Relaxed structures: TiSi2 on In2AsP(001)

The contact is strained to fit the semiconductor's face, in one or more orientations, and the learned potential PET-MAD chose the terminations. DFT then relaxed each cell, with the semiconductor's middle held.

A periodic cell with two interfaces (As9In15P8Si21Ti13), relaxed in r2SCAN:
66
Lattice="4.2473 4.2479 0 -4.2473 4.2479 0 2.1494 -0.1917 36.9184" pbc="T T T"
As -2.124 4.248 0
As 2.124 4.248 0
In 2.124 2.124 1.548
In 2.124 6.372 1.548
P 0 2.124 3.001
P 0 6.372 3.001
In 0 4.248 4.454
In 4.247 4.248 4.454
As -2.124 4.248 6.001
As 2.124 4.248 6.001
In 2.129 2.11 7.525
In 2.127 6.394 7.584
P 0.042 2.342 8.989
P -0.059 6.078 9.019
In 4.118 4.333 10.14
Ti 0.924 4.282 10.438
Ti -0.815 6.324 11.591
As 1.901 6.282 11.591
Si 0.829 2.183 11.854
Ti -3.074 4.133 12.807
Si 2.576 4.109 12.828
Si -0.26 4.213 12.827
Ti -0.924 2.014 13.944
Si 0.399 6.273 14.05
Si 1.998 1.988 14.075
Si -1.677 4.102 15.222
Ti 1.169 4.14 15.167
Si 4.051 4.16 15.222
Si 0.458 2.017 16.377
Ti -0.945 6.259 16.378
Si 1.895 6.25 16.386
Ti -3.074 4.136 17.566
Si -0.193 4.135 17.56
Si 2.557 4.14 17.554
Ti -0.941 2.017 18.747
Si 1.908 2.017 18.739
Si 0.456 6.258 18.737
Ti 1.176 4.134 19.916
Si 4.029 4.118 19.891
Si -1.658 4.166 19.903
Si 0.414 1.979 21.078
Si 1.925 6.297 21.059
Ti 3.327 2.01 21.164
Si 2.497 4.159 22.204
Si -0.191 4.09 22.285
Ti 5.334 4.115 22.359
Si 1.827 2.023 23.392
Si 0.711 6.127 23.388
Ti 3.371 6.215 23.539
Ti 1.284 4.087 24.648
As -1.566 4.125 24.685
As 3.883 4.001 24.801
In 0.014 2.031 26.424
In 0.043 5.982 26.434
P 2.159 1.966 27.882
P 2.182 6.197 27.936
In -2.106 4.083 29.366
In 2.16 4.073 29.372
As 0.026 4.056 30.917
As 4.273 4.056 30.917
In 0.026 1.932 32.466
In 0.026 6.18 32.466
P 2.149 1.932 33.918
P 2.149 6.18 33.918
In -2.098 4.056 35.371
In 2.149 4.056 35.371

A periodic cell with two interfaces (As20In32P16Si42Ti25), relaxed in r2SCAN:
135
Lattice="-8.4947 0 0 -4.2473 -8.4958 0 4.5858 2.5172 38.6221" pbc="T T T"
As -6.371 -4.248 0
As -2.124 -4.248 0
As -6.371 0 0
As -2.124 0 0
In -10.618 -6.372 1.548
In -6.371 -6.372 1.548
In -6.371 -2.124 1.548
In -2.124 -2.124 1.548
P -8.495 -6.372 3.001
P -4.247 -6.372 3.001
P -8.495 -2.124 3.001
P -4.247 -2.124 3.001
In -8.495 -4.248 4.454
In -4.247 -4.248 4.454
In -4.247 0 4.454
In 0 0 4.454
As -6.371 -4.248 6.001
As -2.124 -4.248 6.001
As -6.371 0 6.001
As -2.124 0 6.001
In -6.43 -2.109 7.541
In -2.145 -2.129 7.508
In -10.649 -6.367 7.58
In -6.345 -6.396 7.574
P -4.252 -2.19 8.896
P -8.499 -6.349 9.044
P -8.581 -2.087 8.993
P -4.247 -6.376 9.118
In -4.281 -0.067 10.328
In -7.873 -4.175 10.355
In -4.625 -4.201 10.558
In 0.2 -0.028 10.578
As -6.221 -1.043 11.904
As -2.687 -1.291 12.18
As -2.737 -6.063 12.63
Ti -6.357 -3.615 12.66
As -7.302 -6.102 12.83
Si -8.882 -3.276 13.068
Si -0.873 0.068 13.209
Ti -2.984 -3.584 13.493
Ti -5.085 0.762 13.505
Ti -5.064 -5.864 14.046
Ti -7.3 -1.505 14.161
Si -9.605 -5.218 14.302
Si -3.067 -0.785 14.433
Si -5.174 -3.199 14.825
Si -2.998 -7.411 14.891
Si -7.253 -6.899 15.141
Si -0.958 -2.465 15.207
Si -5.235 -0.675 15.625
Si -3.113 -4.895 15.69
Ti -7.367 -4.226 15.746
Ti -0.938 0.075 15.803
Ti -9.463 -6.541 16.442
Ti -3.148 -2.302 16.417
Si -5.244 -5.792 16.625
Si -7.355 -1.589 16.664
Si -0.998 -3.919 17.201
Si -3.087 0.324 17.271
Si -5.312 -3.29 17.36
Si 1.123 0.982 17.413
Si -7.4 -5.586 17.952
Si -1.026 -1.34 17.971
Ti -3.171 -4.878 18.205
Ti -5.28 -0.634 18.177
Ti -5.288 -7.201 18.772
Ti -7.424 -2.964 18.778
Si -9.562 -6.484 18.982
Si -3.197 -2.238 18.966
Si -5.322 -4.567 19.544
Si 1.064 -0.325 19.551
Si -1.085 -3.947 19.732
Si -3.197 0.322 19.741
Si -3.21 -6.29 20.324
Si -5.337 -2.038 20.293
Ti -7.475 -5.555 20.513
Ti -1.089 -1.314 20.509
Ti -3.237 -3.634 21.092
Ti -5.349 0.594 21.095
Si -7.502 -2.939 21.314
Si -1.119 1.306 21.323
Si -3.233 -0.993 21.818
Si -1.128 -5.263 21.895
Si -5.387 -4.601 22.042
Si 0.983 -0.343 22.099
Si -1.175 -2.724 22.634
Si -7.528 -6.969 22.657
Ti -5.357 -1.967 22.845
Ti -3.285 -6.215 22.896
Ti -7.534 -4.361 23.402
Ti -1.146 -0.061 23.458
Si -5.444 0.617 23.641
Si -3.365 -3.562 23.68
Si 0.913 -1.89 24.052
Si -5.497 -5.893 24.227
Si -3.329 -0.989 24.316
Si -1.162 -5.304 24.411
Si -5.528 -3.465 24.926
Si 1.092 1.046 25.047
Ti -1.359 -2.708 25.161
Ti -3.391 1.571 25.218
Ti -3.295 -5.006 25.76
Ti -5.584 -0.893 25.757
As 0.215 -0.867 26.084
As -1.329 -6.715 26.661
As -5.659 -5.918 26.702
As -3.204 -1.421 26.651
In -5.952 -3.261 27.868
In -1.715 -3.936 27.985
In -1.929 0.437 28.216
In -6.061 -0.15 28.511
P 0.409 -3.82 29.447
P -3.894 -3.846 29.482
P 0.223 0.336 29.687
P -3.927 0.406 29.827
In -3.923 -5.94 31.028
In -8.156 -5.867 31.067
In -3.879 -1.818 31.091
In 0.31 -1.81 31.078
As -6.032 -5.979 32.621
As -1.785 -5.979 32.621
As -6.032 -1.731 32.621
As -1.785 -1.731 32.621
In -6.032 -3.855 34.169
In -1.785 -3.855 34.169
In -1.785 0.393 34.169
In 2.462 0.393 34.169
P -3.909 -3.855 35.622
P 0.339 -3.855 35.622
P -3.909 0.393 35.622
P 0.339 0.393 35.622
In -8.156 -5.979 37.075
In -3.909 -5.979 37.075
In -3.909 -1.731 37.075
In 0.339 -1.731 37.075

A periodic cell with two interfaces (As18In32P17Si44Ti24), relaxed in r2SCAN:
135
Lattice="-8.4947 0 0 -4.2473 -8.4958 0 2.5185 -0.201 38.3817" pbc="T T T"
As -6.371 -4.248 0
As -2.124 -4.248 0
As -6.371 0 0
As -2.124 0 0
In -10.618 -6.372 1.548
In -6.371 -6.372 1.548
In -6.371 -2.124 1.548
In -2.124 -2.124 1.548
P -8.495 -6.372 3.001
P -4.247 -6.372 3.001
P -8.495 -2.124 3.001
P -4.247 -2.124 3.001
In -8.495 -8.496 4.454
In -4.247 -8.496 4.454
In -8.495 -4.248 4.454
In -4.247 -4.248 4.454
As -10.618 -8.496 6.001
As -6.371 -8.496 6.001
As -6.371 -4.248 6.001
As -2.124 -4.248 6.001
In -6.396 -6.342 7.546
In -2.212 -2.146 7.538
In -10.58 -6.386 7.558
In -6.332 -2.116 7.577
P -8.533 -2.111 8.904
P -4.228 -6.362 8.952
P -8.497 -6.316 9.063
P -4.255 -2.037 9.148
In -5.005 -8.484 10.167
In -4.169 -4.26 10.435
In -7.809 -8.35 10.544
In -8.549 -4.12 10.453
As -6.361 -4.747 11.903
As -2.056 -4.991 12.101
As 0.407 -0.825 12.45
As -8.111 -7.772 13.264
Ti -8.536 -3.452 13.658
Si -2.925 -3.471 13.7
Si -5.8 -3.388 13.715
Ti -10.786 -7.653 13.809
Si -5.048 -7.812 13.867
Ti -6.473 -5.809 14.296
P -3.749 -5.859 14.386
Si -9.109 -5.808 14.423
Si -1.593 -1.637 14.379
Ti -4.333 -1.487 14.354
Si -7.002 -1.558 14.548
Ti -6.523 -8.348 15.937
Ti -4.349 -4.112 15.881
Si -1.578 -4.038 15.866
Si -3.751 -8.297 15.993
Si -7.169 -4.098 15.973
Si -9.317 -8.36 16.102
Si -7.923 -6.359 16.559
Ti -2.252 -6.355 16.551
Ti -0.102 -2.143 16.612
Si -5.125 -6.378 16.692
Si -5.755 -2.156 16.656
Si -2.916 -2.14 16.663
Ti -8.609 -4.658 18.28
Si -5.804 -4.658 18.311
Si -2.944 -4.694 18.299
Ti -6.487 -0.414 18.297
Si -3.682 -0.413 18.288
Si -0.836 -0.434 18.32
Ti -6.505 -6.951 18.919
Si -3.686 -6.954 18.887
Si -9.318 -6.948 18.941
Si -7.2 -2.705 18.94
Ti -4.362 -2.719 18.918
Si -1.568 -2.709 18.886
Si -7.202 -5.253 20.629
Ti -4.391 -5.25 20.584
Si -1.563 -5.245 20.582
Si -5.065 -1.01 20.621
Ti -2.275 -1.002 20.589
Si 0.553 -0.993 20.581
Ti -10.761 -7.539 21.201
Si -7.933 -7.514 21.203
Si -5.098 -7.537 21.211
Ti -8.642 -3.284 21.198
Si -5.804 -3.282 21.199
Si -2.968 -3.295 21.221
Ti -8.636 -5.824 22.947
Si -5.804 -5.845 22.879
Si -2.94 -5.834 22.903
Ti -6.54 -1.56 22.879
Si -3.713 -1.581 22.885
Si -0.829 -1.557 22.882
Si -3.688 -8.079 23.438
Si -1.571 -3.817 23.413
Si -9.336 -8.139 23.542
Ti -6.518 -8.139 23.643
Si -7.15 -3.881 23.559
Ti -4.349 -3.882 23.585
Ti -4.394 -6.381 25.135
Si -1.612 -6.417 25.14
Si 0.491 -2.13 25.132
Si -7.186 -6.36 25.22
Si -5.172 -2.12 25.163
Ti -2.3 -2.128 25.158
Ti -8.667 -4.445 25.673
Si -5.935 -4.361 25.759
Ti -6.617 -0.163 25.775
As -2.876 -4.39 25.971
Si -3.951 -0.177 25.966
As -0.785 -0.201 25.985
In -3.957 -6.473 27.918
In -8.238 -6.267 27.867
In -7.992 -2.943 27.911
In -3.639 -2.131 27.912
P -5.863 -2.305 29.274
P -6.09 -6.556 29.369
P -1.815 -6.588 29.385
P -1.573 -2.299 29.425
In -5.963 -4.425 30.813
In -1.742 -4.436 30.837
In -5.982 -0.229 30.818
In -1.725 -0.172 30.838
As -8.1 -4.449 32.381
As -3.852 -4.449 32.381
As -3.852 -0.201 32.381
As 0.395 -0.201 32.381
In -8.1 -6.573 33.929
In -3.852 -6.573 33.929
In -3.852 -2.325 33.929
In 0.395 -2.325 33.929
P -5.976 -6.573 35.381
P -1.729 -6.573 35.381
P -5.976 -2.325 35.381
P -1.729 -2.325 35.381
In -5.976 -4.449 36.835
In -1.729 -4.449 36.835
In -5.976 -0.201 36.835
In -1.729 -0.201 36.835
